Relaxed crystal structures

NdAsO4 (P21/c), relaxed in r2SCAN+rVV10:
{"group": "P2_1/c", "cell": {"a": 6.664, "b": 7.092, "c": 8.286, "beta": 126.31}, "sites": [["Nd", "4e", 0.1821, 0.1527, 0.2807], ["As", "4e", 0.3116, 0.663, 0.1971], ["O", "4e", 0.1061, 0.6564, 0.6084], ["O", "4e", 0.1744, 0.0041, 0.7463], ["O", "4e", 0.3473, 0.6092, 0.0166], ["O", "4e", 0.3907, 0.2128, 0.1154]]}

NdOCl (P4/nmm), relaxed in r2SCAN+rVV10:
{"group": "P4/nmm", "origin": 2, "cell": {"a": 4.035, "c": 6.765}, "sites": [["Nd", "2c", 0.25, 0.25, 0.1751], ["O", "2a", 0.75, 0.25, 0], ["Cl", "2c", 0.25, 0.25, 0.6283]]}

NdOF (F-43m), relaxed in r2SCAN+rVV10:
{"group": "F-43m", "cell": {"a": 5.607}, "sites": [["Nd", "4a", 0, 0, 0], ["O", "4c", 0.25, 0.25, 0.25], ["F", "4d", 0.75, 0.75, 0.75]]}

NdOF (Pnma), relaxed in r2SCAN+rVV10:
{"group": "Pnma", "cell": {"a": 7.928, "b": 3.956, "c": 5.636}, "sites": [["Nd", "4c", 0.1273, 0.25, 0.2838], ["O", "4c", 0.3607, 0.25, 0.0104], ["F", "4c", 0.3936, 0.25, 0.5091]]}

NdHO (F-43m), relaxed in r2SCAN+rVV10:
{"group": "F-43m", "cell": {"a": 5.526}, "sites": [["Nd", "4a", 0, 0, 0], ["O", "4c", 0.25, 0.25, 0.25], ["H", "4d", 0.75, 0.75, 0.75]]}

NdAlO3 (R-3c), relaxed in r2SCAN+rVV10:
{"group": "R-3c", "cell": {"a": 5.319, "c": 12.88}, "sites": [["Nd", "6a", 0, 0, 0.25], ["Al", "6b", 0, 0, 0], ["O", "18e", 0.5479, 0, 0.25]]}

NdAsO3 (P21/m), relaxed in r2SCAN+rVV10:
{"group": "P2_1/m", "cell": {"a": 4.366, "b": 5.23, "c": 6.489, "beta": 115.53}, "sites": [["Nd", "2e", 0.367, 0.25, 0.7034], ["As", "2e", 0.0628, 0.25, 0.1444], ["O", "2e", 0.4506, 0.25, 0.1201], ["O", "4f", 0.1482, 0.0002, 0.3443]]}

NdOF (Pnma), relaxed in r2SCAN+rVV10:
{"group": "Pnma", "cell": {"a": 6.22, "b": 3.806, "c": 6.965}, "sites": [["Nd", "4c", 0.2244, 0.25, 0.101], ["O", "4c", 0.8491, 0.25, 0.0801], ["F", "4c", 0.4788, 0.25, 0.8351]]}

NdOF (P-62m), relaxed in r2SCAN+rVV10:
{"group": "P-62m", "cell": {"a": 6.166, "c": 3.693}, "sites": [["Nd", "1a", 0, 0, 0], ["Nd", "2d", "1/3", "2/3", 0.5], ["F", "3f", 0.4098, 0, 0], ["O", "3g", 0.7305, 0, 0.5]]}

NdTaO4 (P2/c), relaxed in r2SCAN+rVV10:
{"group": "P2/c", "cell": {"a": 5.24, "b": 5.58, "c": 5.424, "beta": 96.77}, "sites": [["Nd", "2e", 0, 0.2358, 0.25], ["Ta", "2f", 0.5, 0.6877, 0.25], ["O", "4g", 0.2745, 0.4396, -0.0105], ["O", "4g", 0.2574, 0.9089, 0.1099]]}
